Relaxed surfaces of SrGeO3 (P-1)

Miller indices refer to the conventional cell with roughly a = 8.7 Å, b = 9.9 Å, c = 11.1 Å, alpha = 74.0°, beta = 90.0°, gamma = 77.9°. A slab's termination, or an adsorbate's site, needn't be the most stable one. Unless it was free, the lattice is the bulk crystal's, which may come from another functional.

A (010) slab (24 Ge, 72 O and 24 Sr atoms), relaxed in r2SCAN:
120
Lattice="8.6645 0 0 -0.0105 11.1781 0 0 0 32.2598" pbc="T T F"
O 1.051 1.433 7.797
O 3.931 1.605 7.849
O 8.267 6.818 7.846
O 5.389 6.969 7.785
O 2.502 7.184 7.839
O 6.834 1.241 7.851
Sr 5.487 3.346 8.296
Sr 1.158 5.079 8.295
Sr 0.941 8.918 8.282
Sr 5.27 10.682 8.288
Ge 2.548 1.034 8.675
Ge 8.215 1.813 8.681
Ge 3.884 6.61 8.668
Ge 6.88 7.388 8.666
O 8.04 3.53 8.95
O 7.042 9.108 8.929
O 2.705 10.492 8.939
O 3.703 4.897 8.958
O 4.057 7.464 10.239
O 8.385 0.977 10.263
O 2.385 1.862 10.262
O 6.718 6.56 10.254
O 5.606 2.895 10.686
O 1.247 5.53 10.69
O 0.823 8.479 10.679
O 5.155 11.129 10.675
Ge 1.054 1.42 11.408
Ge 5.383 7.015 11.387
Sr 3.194 9.7 11.437
Ge 5.378 1.421 11.535
Sr 3.222 4.102 11.479
Sr 7.559 4.323 11.456
Ge 1.031 7.007 11.536
Sr 7.545 9.926 11.456
O 5.582 8.496 12.237
O 0.851 2.894 12.265
O 5.18 5.556 12.27
O 1.239 11.122 12.266
O 6.676 0.92 12.702
O 4.061 1.917 12.677
O 8.39 6.528 12.707
O 2.372 7.486 12.665
O 7.07 3.506 13.893
O 2.729 4.889 13.911
O 8.073 9.122 13.885
O 3.696 10.532 13.879
Ge 3.878 1.043 14.221
Ge 6.872 1.82 14.231
Ge 2.568 6.588 14.192
Ge 8.244 7.437 14.242
Sr 5.431 9.017 14.647
Sr 0.912 3.417 14.73
Sr 5.377 5.073 14.732
Sr 1.181 10.581 14.728
O 5.361 1.474 15.142
O 1.078 6.983 15.122
O 8.185 1.215 15.177
O 2.554 1.612 15.166
O 6.91 6.958 15.231
O 3.875 7.138 15.175
O 5.916 9.892 17.028
O 1.619 4.06 17.094
O 7.476 4.197 17.118
O 4.652 4.457 17.083
O 0.287 9.712 17.085
O 3.084 9.867 17.137
Sr 7.461 0.598 17.528
Sr 3.261 2.255 17.53
Sr 2.981 6.269 17.532
Sr 7.395 7.833 17.613
Ge 5.965 3.852 18.028
Ge 0.295 4.629 18.039
Ge 4.583 9.413 18.017
Ge 1.594 10.262 18.068
O 1.444 0.783 18.349
O 5.767 2.166 18.367
O 0.466 6.317 18.381
O 4.754 7.728 18.375
O 0.112 3.755 19.583
O 6.161 4.751 19.558
O 1.79 9.364 19.595
O 4.437 10.322 19.553
O 7.657 0.116 19.99
O 3.321 2.778 19.995
O 2.924 5.728 19.994
O 7.245 8.353 20.023
Ge 7.459 4.251 20.724
Ge 3.131 9.843 20.724
Sr 5.278 1.349 20.804
Sr 0.951 1.57 20.781
Sr 5.282 6.924 20.804
Sr 0.969 7.15 20.823
Ge 3.119 4.252 20.852
Ge 7.443 9.834 20.873
O 2.926 0.142 21.57
O 7.231 2.777 21.574
O 7.672 5.721 21.585
O 3.339 8.371 21.581
O 1.788 3.81 21.998
O 4.452 4.695 21.997
O 0.105 9.386 22.02
O 6.108 10.29 22.006
O 0.47 0.775 23.302
O 4.797 2.142 23.31
O 1.457 6.358 23.321
O 5.784 7.742 23.331
Ge 4.622 3.859 23.579
Ge 1.624 4.638 23.585
Ge 5.947 9.461 23.594
Ge 0.279 10.239 23.592
Sr 3.015 0.593 23.965
Sr 7.35 2.326 23.964
Sr 7.557 6.168 23.972
Sr 3.221 7.932 23.978
O 0.241 4.067 24.411
O 6.003 4.431 24.409
O 1.66 9.666 24.42
O 4.559 10.032 24.414
O 3.122 4.238 24.463
O 7.438 9.88 24.475
